Relaxed crystal structures

RhIn (Pm-3m), relaxed in PBE:
{"group": "Pm-3m", "cell": {"a": 3.237}, "sites": [["Rh", "1a", 0, 0, 0], ["In", "1b", 0.5, 0.5, 0.5]]}

RuAl (Pm-3m), relaxed in PBE:
{"group": "Pm-3m", "cell": {"a": 3.004}, "sites": [["Ru", "1a", 0, 0, 0], ["Al", "1b", 0.5, 0.5, 0.5]]}
